Relaxed surfaces of ScTi4N5 (I4/m)

Miller indices refer to the conventional cell with roughly a = 6.8 Å, c = 4.3 Å. A slab's termination, or an adsorbate's site, needn't be the most stable one. Unless it was free, the lattice is the bulk crystal's, which may come from another functional.

A (001) slab with O added as an adsorbate (20 N, 1 O, 4 Sc and 16 Ti atoms), relaxed in RPBE with the first 20 atoms held:
41
Lattice="6.8298 0 0 0 6.8298 0 0 0 21.3922" pbc="T T F"
Sc 0 0 6.163
N 4.725 0.695 6.182
N 0.695 2.105 6.182
N 3.415 3.415 6.16
N 6.134 4.725 6.182
N 2.105 6.134 6.182
Ti 2.754 1.365 6.37
Ti 5.465 2.754 6.37
Ti 1.365 4.076 6.37
Ti 4.076 5.465 6.37
N 0 0 8.288
N 2.729 1.336 8.338
N 5.493 2.729 8.338
N 1.336 4.101 8.338
N 4.101 5.493 8.338
Ti 4.797 0.677 8.42
Ti 0.677 2.033 8.42
Sc 3.415 3.415 8.409
Ti 6.153 4.797 8.42
Ti 2.033 6.153 8.42
Sc 6.79 0.016 10.515
N 4.739 0.685 10.517
Ti 2.768 1.35 10.495
Ti 5.418 2.687 10.485
Ti 1.4 4.089 10.492
Ti 4.113 5.51 10.498
N 0.683 2.08 10.563
N 3.416 3.408 10.608
N 6.148 4.744 10.566
N 2.073 6.143 10.565
Ti 0.665 2.05 12.534
Ti 6.171 4.764 12.533
Ti 2.065 6.183 12.541
N 2.687 1.307 12.663
N 5.543 2.744 12.672
N 1.318 4.091 12.681
N 4.117 5.483 12.676
N 0.062 6.806 12.73
Sc 3.424 3.4 12.761
Ti 4.814 0.64 13.173
O 4.752 0.73 14.819

A (001) slab (20 N, 4 Sc and 16 Ti atoms), relaxed in RPBE with the first 20 atoms held:
40
Lattice="6.8298 0 0 0 6.8298 0 0 0 21.3922" pbc="T T F"
Sc 0 0 6.163
N 4.725 0.695 6.182
N 0.695 2.105 6.182
N 3.415 3.415 6.16
N 6.134 4.725 6.182
N 2.105 6.134 6.182
Ti 2.754 1.365 6.37
Ti 5.465 2.754 6.37
Ti 1.365 4.076 6.37
Ti 4.076 5.465 6.37
N 0 0 8.288
N 2.729 1.336 8.338
N 5.493 2.729 8.338
N 1.336 4.101 8.338
N 4.101 5.493 8.338
Ti 4.797 0.677 8.42
Ti 0.677 2.033 8.42
Sc 3.415 3.415 8.409
Ti 6.153 4.797 8.42
Ti 2.033 6.153 8.42
Sc 0.001 0 10.481
N 4.752 0.684 10.549
Ti 2.741 1.383 10.472
N 0.684 2.079 10.549
Ti 5.446 2.741 10.472
Ti 1.384 4.089 10.472
N 6.146 4.751 10.549
Ti 4.089 5.446 10.472
N 2.078 6.145 10.549
N 3.415 3.415 10.6
Ti 4.78 0.658 12.52
Ti 0.658 2.05 12.52
Ti 6.172 4.779 12.52
Ti 2.05 6.172 12.52
N 0 0 12.731
N 2.721 1.31 12.706
N 5.52 2.721 12.706
Sc 3.415 3.415 12.73
N 1.31 4.108 12.706
N 4.109 5.52 12.706
